Relaxed structures from a DFT study of H on C's site in SiC (P63mc); 4H polytype, quasi-cubic (k) C site, H relaxed off the site

They can include metastable forms, forms that only their symmetry keeps from distorting, and reference structures, such as a clean host or a free molecule. Many lattices were held, and may come from another functional.

A supercell with the defect (35 C, 1 H and 36 Si atoms, charge +1), relaxed in r2SCAN:
72
Lattice="9.228 0 0 4.614 7.9917 0 0 0 10.0714" pbc="T T T"
Si 4.613 2.665 0.004
Si 10.746 2.653 0.009
Si 7.669 7.982 0.01
H 13.186 7.616 1.215
C 3.096 0.03 1.895
C 6.141 0.013 1.869
C 7.738 2.609 1.89
C 1.574 2.668 1.894
C 4.645 2.684 1.89
C 3.08 5.315 1.87
C 9.23 5.33 1.883
C 6.127 5.398 1.889
Si 3.117 1.801 2.531
Si 6.172 1.783 2.522
Si 7.699 4.447 2.519
Si 10.755 4.435 2.527
Si 4.628 4.456 2.522
Si 12.198 7.045 2.495
Si 9.218 7.1 2.527
Si 9.33 1.755 2.606
Si 6.183 7.205 2.606
C 3.089 1.785 4.423
C 6.162 1.784 4.409
C 4.625 4.447 4.409
C 7.697 4.445 4.402
C 10.77 4.444 4.412
C 9.233 7.107 4.412
C 12.325 7.117 4.368
C 9.246 1.795 4.464
C 6.177 7.111 4.463
Si 0.014 0.009 5.043
Si 6.151 0.013 5.02
Si 4.626 2.672 5.041
Si 7.693 2.679 5.038
Si 3.085 5.322 5.019
Si 6.165 5.325 5.039
Si 9.23 5.33 5.038
Si 3.094 0.014 5.061
Si 1.558 2.673 5.062
C 3.07 0.004 6.943
C 1.538 2.658 6.944
C 4.617 2.667 6.928
C 7.686 2.675 6.917
C 6.158 5.32 6.917
C 9.222 5.326 6.922
C 12.292 5.321 6.9
C 10.753 7.987 6.901
C 13.824 7.982 6.925
Si 7.659 0.9 7.507
Si 4.608 6.185 7.507
Si 10.759 6.213 7.539
Si 1.522 0.88 7.555
Si 4.606 0.893 7.555
Si 3.075 3.545 7.555
Si 6.153 3.553 7.563
Si 9.224 3.552 7.557
Si 7.687 6.215 7.557
C 4.584 0.89 9.448
C 7.627 0.905 9.386
C 3.061 3.528 9.448
C 4.595 6.156 9.386
C 10.756 6.212 9.436
C 1.478 0.855 9.494
C 9.222 3.547 9.451
C 6.154 3.554 9.464
C 7.681 6.216 9.451
Si 13.728 7.928 9.847
Si 12.282 5.301 10.045
Si 10.731 7.989 10.045
Si 7.693 2.657 10.069
Si 6.146 5.336 10.069
Si 9.219 5.324 10.066

A supercell with the defect (127 C, 1 H and 128 Si atoms, charge +1), relaxed in r2SCAN:
256
Lattice="12.304 0 0 6.152 10.6556 0 0 0 20.1428" pbc="T T T"
Si 4.61 2.662 0.003
Si 7.688 2.663 -0.001
Si 13.822 2.652 0.011
Si 6.151 5.326 -0.001
Si 9.227 5.327 0.002
Si 12.299 5.323 -0.002
Si 10.759 7.989 -0.002
Si 9.208 10.644 0.011
H 17.856 10.303 1.181
C 3.089 0.026 1.899
C 6.157 0.008 1.886
C 9.233 0.01 1.867
C 10.82 2.594 1.891
C 1.566 2.662 1.899
C 4.638 2.678 1.891
C 7.71 2.667 1.888
C 3.085 5.328 1.887
C 6.165 5.344 1.888
C 9.236 5.333 1.89
C 12.31 5.322 1.888
C 4.624 7.991 1.868
C 10.763 8 1.888
C 13.841 7.991 1.884
C 7.656 8.074 1.891
Si 3.113 1.798 2.532
Si 6.17 1.785 2.524
Si 9.247 1.78 2.525
Si 7.701 4.447 2.52
Si 10.786 4.422 2.522
Si 13.849 4.446 2.531
Si 4.631 4.452 2.524
Si 6.164 7.119 2.525
Si 9.222 7.131 2.522
Si 12.3 7.102 2.521
Si 15.371 7.1 2.521
Si 16.835 9.72 2.519
Si 10.775 9.77 2.532
Si 13.835 9.761 2.522
Si 12.403 1.744 2.622
Si 7.712 9.87 2.622
C 3.093 1.787 4.424
C 6.167 1.783 4.415
C 9.244 1.784 4.414
C 4.627 4.45 4.415
C 7.701 4.447 4.412
C 10.777 4.442 4.412
C 13.855 4.449 4.42
C 6.166 7.114 4.414
C 9.234 7.114 4.412
C 12.312 7.109 4.413
C 15.392 7.114 4.409
C 10.78 9.776 4.42
C 13.856 9.774 4.41
C 16.944 9.783 4.389
C 12.326 1.797 4.476
C 7.719 9.778 4.476
Si 6.164 0.009 5.043
Si 9.234 0.016 5.038
Si 4.631 2.674 5.046
Si 7.7 2.672 5.041
Si 3.089 5.335 5.043
Si 6.164 5.333 5.041
Si 9.236 5.333 5.037
Si 12.313 5.332 5.043
Si 4.63 7.99 5.038
Si 10.774 7.997 5.043
Si 13.849 7.996 5.04
Si 0.021 0.013 5.069
Si 3.104 0.016 5.068
Si 1.565 2.681 5.068
Si 10.772 2.676 5.058
Si 7.703 7.991 5.058
C 0.004 0.002 6.941
C 3.09 0.009 6.943
C 6.161 0.005 6.926
C 9.239 0.003 6.92
C 1.552 2.672 6.943
C 4.625 2.67 6.929
C 7.699 2.669 6.925
C 10.771 2.669 6.936
C 3.084 5.334 6.926
C 6.16 5.333 6.925
C 9.235 5.332 6.923
C 12.31 5.331 6.926
C 4.622 8 6.92
C 7.697 7.993 6.936
C 10.772 7.996 6.926
C 13.848 7.996 6.923
Si 1.547 0.893 7.569
Si 4.625 0.895 7.567
Si 7.697 0.892 7.557
Si 10.77 0.893 7.566
Si 3.088 3.558 7.567
Si 6.16 3.556 7.56
Si 9.232 3.557 7.562
Si 12.31 3.557 7.564
Si 4.621 6.219 7.557
Si 7.697 6.217 7.562
Si 10.771 6.218 7.559
Si 13.847 6.218 7.558
Si 6.158 8.88 7.566
Si 9.235 8.883 7.564
Si 12.309 8.883 7.558
Si 15.385 8.882 7.555
C 7.692 0.888 9.447
C 6.154 3.552 9.45
C 4.615 6.217 9.447
C 10.767 6.216 9.449
C 13.843 6.215 9.448
C 12.305 8.88 9.448
C 15.381 8.88 9.446
C 1.539 0.888 9.455
C 4.617 0.89 9.455
C 10.766 0.888 9.453
C 3.08 3.553 9.455
C 9.228 3.553 9.451
C 12.305 3.552 9.453
C 7.691 6.215 9.451
C 6.152 8.878 9.453
C 9.229 8.88 9.453
Si 0.001 0 10.075
Si 3.079 0.001 10.076
Si 6.154 0.001 10.074
Si 9.228 0 10.073
Si 1.541 2.666 10.076
Si 4.618 2.666 10.078
Si 7.691 2.665 10.073
Si 10.767 2.666 10.075
Si 3.078 5.329 10.074
Si 6.154 5.328 10.073
Si 9.229 5.328 10.074
Si 12.306 5.329 10.074
Si 4.614 7.992 10.073
Si 7.692 7.991 10.074
Si 10.768 7.992 10.074
Si 13.843 7.992 10.07
C 3.075 0 11.961
C 6.15 0 11.96
C 1.538 2.663 11.961
C 4.613 2.664 11.963
C 7.688 2.663 11.959
C 10.765 2.664 11.96
C 3.075 5.326 11.96
C 6.15 5.326 11.959
C 9.227 5.327 11.958
C 12.304 5.328 11.959
C 7.689 7.99 11.959
C 10.766 7.992 11.959
C 13.84 7.99 11.956
C 16.915 7.989 11.958
C 6.15 10.654 11.96
C 15.377 10.654 11.958
Si 3.076 1.776 12.591
Si 6.151 1.776 12.591
Si 9.226 1.776 12.585
Si 12.303 1.776 12.586
Si 4.613 4.44 12.591
Si 7.689 4.44 12.588
Si 10.765 4.442 12.586
Si 13.841 4.439 12.59
Si 6.151 7.102 12.585
Si 9.229 7.102 12.586
Si 12.303 7.103 12.588
Si 15.376 7.102 12.585
Si 7.69 9.767 12.586
Si 10.764 9.767 12.59
Si 13.838 9.766 12.585
Si 16.915 9.766 12.584
C 3.073 1.775 14.486
C 6.149 1.775 14.485
C 9.224 1.776 14.478
C 12.3 1.775 14.48
C 4.612 4.439 14.485
C 7.688 4.439 14.483
C 10.763 4.443 14.478
C 13.838 4.436 14.485
C 6.149 7.101 14.478
C 9.229 7.101 14.478
C 12.3 7.102 14.482
C 15.371 7.098 14.477
C 7.687 9.766 14.48
C 10.76 9.767 14.485
C 13.832 9.764 14.477
C 16.911 9.764 14.476
Si 4.611 2.662 15.107
Si 7.686 2.663 15.103
Si 10.761 2.668 15.09
Si 13.837 2.659 15.104
Si 6.149 5.326 15.103
Si 9.225 5.326 15.103
Si 12.299 5.326 15.104
Si 15.374 5.323 15.103
Si 7.691 7.985 15.09
Si 10.762 7.989 15.103
Si 13.835 7.988 15.1
Si 16.907 7.983 15.087
Si 9.221 10.654 15.104
Si 12.296 10.654 15.103
Si 15.367 10.651 15.087
Si 18.449 10.652 15.089
C 4.607 2.66 16.999
C 7.685 2.662 16.995
C 10.758 2.671 16.975
C 13.832 2.653 17.001
C 6.148 5.324 16.995
C 9.223 5.325 16.996
C 12.297 5.323 16.994
C 15.37 5.317 16.994
C 7.692 7.981 16.974
C 10.758 7.988 16.994
C 13.831 7.985 16.99
C 16.899 7.975 16.971
C 15.356 10.647 16.971
C 18.437 10.645 16.982
C 9.214 10.652 17.001
C 12.289 10.652 16.994
Si 1.519 0.877 17.614
Si 4.601 0.885 17.627
Si 7.673 0.885 17.614
Si 10.729 0.896 17.562
Si 3.067 3.542 17.627
Si 6.146 3.548 17.624
Si 9.222 3.55 17.623
Si 12.295 3.547 17.62
Si 4.603 6.202 17.614
Si 7.686 6.211 17.623
Si 10.76 6.212 17.624
Si 13.833 6.209 17.621
Si 6.14 8.842 17.561
Si 9.22 8.874 17.62
Si 12.294 8.875 17.621
Si 15.367 8.872 17.605
C 10.703 0.903 19.439
C 6.134 8.816 19.438
C 4.588 0.883 19.525
C 7.666 0.886 19.512
C 3.059 3.531 19.525
C 6.148 3.549 19.521
C 9.229 3.547 19.526
C 12.297 3.543 19.519
C 4.601 6.195 19.512
C 7.687 6.218 19.526
C 10.761 6.213 19.521
C 13.834 6.208 19.518
C 9.217 8.877 19.519
C 12.294 8.876 19.518
C 15.368 8.873 19.506
C 1.483 0.856 19.555
Si 18.345 10.59 19.896
Si 10.77 2.651 20.136
Si 15.369 5.314 20.139
Si 7.681 8.001 20.136
Si 13.831 7.985 20.135
Si 16.901 7.968 20.109
Si 12.287 10.653 20.139
Si 15.352 10.652 20.108

A supercell with the defect (35 C, 1 H and 36 Si atoms, charge +1), relaxed in HSE06 with r2SCAN's correction to the forces for the k-mesh:
72
Lattice="9.2062 0 0 4.6031 7.9728 0 0 0 10.0483" pbc="T T T"
Si 7.675 2.649 0.001
Si 10.721 2.644 0.011
Si 4.603 2.657 0.005
Si 6.131 5.322 0
Si 7.65 7.962 0.012
H 13.156 7.596 1.215
C 3.09 0.031 1.893
C 6.127 0.012 1.867
C 7.727 2.599 1.889
C 1.573 2.66 1.891
C 4.639 2.678 1.887
C 3.074 5.301 1.868
C 9.21 5.317 1.881
C 6.114 5.391 1.888
Si 3.116 1.799 2.527
Si 6.164 1.78 2.519
Si 4.623 4.449 2.519
Si 7.685 4.438 2.514
Si 10.734 4.424 2.524
Si 12.164 7.024 2.493
Si 9.198 7.085 2.523
Si 9.318 1.743 2.601
Si 6.168 7.2 2.601
C 3.091 1.787 4.415
C 6.157 1.786 4.401
C 4.623 4.443 4.401
C 7.687 4.441 4.393
C 10.753 4.439 4.404
C 9.22 7.096 4.403
C 12.306 7.107 4.358
C 9.234 1.796 4.455
C 6.17 7.102 4.455
Si 0.021 0.013 5.035
Si 6.142 0.016 5.009
Si 4.622 2.67 5.032
Si 7.681 2.676 5.028
Si 3.083 5.313 5.009
Si 6.157 5.316 5.028
Si 9.214 5.321 5.028
Si 3.092 0.018 5.051
Si 1.56 2.67 5.052
C 3.066 0.004 6.93
C 1.538 2.652 6.931
C 4.611 2.662 6.915
C 7.671 2.669 6.902
C 6.147 5.308 6.903
C 9.204 5.313 6.909
C 12.266 5.309 6.886
C 10.731 7.968 6.887
C 13.794 7.963 6.913
Si 1.519 0.875 7.542
Si 4.596 0.889 7.54
Si 7.641 0.897 7.492
Si 3.069 3.535 7.54
Si 6.139 3.543 7.549
Si 9.203 3.541 7.542
Si 4.598 6.168 7.492
Si 7.67 6.198 7.542
Si 10.735 6.197 7.524
C 4.569 0.883 9.428
C 7.604 0.898 9.367
C 3.051 3.514 9.428
C 6.136 3.541 9.445
C 9.197 3.533 9.431
C 4.581 6.135 9.367
C 7.66 6.196 9.431
C 10.727 6.192 9.417
C 1.47 0.848 9.476
Si 13.694 7.906 9.825
Si 9.197 5.31 10.044
Si 12.252 5.287 10.024
Si 10.704 7.968 10.024

A supercell with the defect (35 C, 1 H and 36 Si atoms, charge +1), relaxed in PBEsol with r2SCAN's correction to the forces for the k-mesh:
72
Lattice="9.2371 0 0 4.6185 7.9995 0 0 0 10.0796" pbc="T T T"
Si 4.617 2.666 0.005
Si 7.699 2.658 0.001
Si 10.757 2.654 0.01
Si 6.152 5.339 0
Si 7.677 7.989 0.011
H 13.205 7.628 1.228
C 3.099 0.029 1.898
C 6.148 0.013 1.874
C 7.75 2.61 1.894
C 1.576 2.668 1.896
C 4.653 2.686 1.893
C 3.086 5.319 1.875
C 9.242 5.335 1.886
C 6.136 5.404 1.893
Si 3.125 1.804 2.535
Si 6.182 1.786 2.527
Si 10.769 4.44 2.532
Si 4.638 4.462 2.527
Si 7.71 4.452 2.521
Si 9.23 7.107 2.531
Si 12.216 7.054 2.505
Si 9.34 1.75 2.606
Si 6.185 7.214 2.606
C 3.101 1.793 4.428
C 6.177 1.792 4.415
C 4.639 4.457 4.415
C 7.713 4.456 4.406
C 10.79 4.454 4.418
C 9.25 7.12 4.417
C 12.346 7.13 4.377
C 9.264 1.802 4.468
C 6.191 7.125 4.468
Si 6.163 0.016 5.026
Si 4.637 2.679 5.048
Si 7.706 2.685 5.043
Si 3.094 5.331 5.026
Si 6.177 5.333 5.044
Si 9.245 5.339 5.044
Si 0.02 0.013 5.052
Si 3.103 0.018 5.066
Si 1.566 2.679 5.067
C 4.626 2.67 6.936
C 7.697 2.678 6.924
C 6.168 5.326 6.924
C 9.235 5.331 6.93
C 12.307 5.326 6.908
C 10.766 7.995 6.909
C 13.841 7.99 6.936
C 3.076 0.004 6.951
C 1.543 2.661 6.953
Si 7.667 0.9 7.515
Si 4.614 6.188 7.515
Si 10.771 6.218 7.548
Si 1.525 0.879 7.565
Si 4.612 0.892 7.563
Si 3.079 3.547 7.563
Si 6.16 3.555 7.572
Si 9.234 3.553 7.565
Si 7.696 6.218 7.565
C 7.629 0.903 9.396
C 4.597 6.155 9.397
C 10.763 6.213 9.446
C 1.479 0.853 9.502
C 4.585 0.886 9.458
C 3.061 3.527 9.458
C 9.227 3.546 9.46
C 6.156 3.553 9.474
C 7.685 6.217 9.46
Si 13.745 7.937 9.854
Si 9.228 5.328 10.075
Si 12.293 5.306 10.057
Si 10.741 7.994 10.057
